Relaxed surfaces of TbYSb2 (P4/mmm)

Miller indices refer to the conventional cell with roughly a = 4.4 Å, c = 6.2 Å. A slab's termination, or an adsorbate's site, needn't be the most stable one. Unless it was free, the lattice is the bulk crystal's, which may come from another functional.

A (001) slab (6 Sb, 3 Tb and 3 Y atoms), relaxed in r2SCAN+rVV10 with the first 4 atoms held:
12
Lattice="4.3729 0 0 0 4.3729 0 0 0 30.8414" pbc="T T F"
Tb 0 0 13.875
Sb 2.186 2.186 13.875
Sb 0 0 16.967
Y 2.186 2.186 16.967
Sb 2.186 2.186 7.588
Tb 0 0 7.805
Sb 0 0 10.802
Y 2.186 2.186 10.764
Sb 2.186 2.186 20.036
Tb 0 0 20.081
Y 2.186 2.186 23.037
Sb 0 0 23.257

A (110) slab (10 Sb, 5 Tb and 5 Y atoms), relaxed in r2SCAN+rVV10:
20
Lattice="6.1845 0 0 0 6.1842 0 0 0 27.7485" pbc="T T F"
Sb 3.092 0 7.581
Sb 0 3.092 7.589
Tb 0 0 7.802
Y 3.092 3.092 7.805
Sb 0 0 10.801
Y 3.092 0 10.758
Tb 0 3.092 10.76
Sb 3.092 3.092 10.805
Tb 0 0 13.874
Sb 3.092 0 13.874
Sb 0 3.092 13.874
Y 3.092 3.092 13.874
Sb 0 0 16.947
Sb 3.092 3.092 16.943
Y 3.092 0 16.99
Tb 0 3.092 16.988
Tb 0 0 19.947
Y 3.092 3.092 19.943
Sb 3.092 0 20.167
Sb 0 3.092 20.16
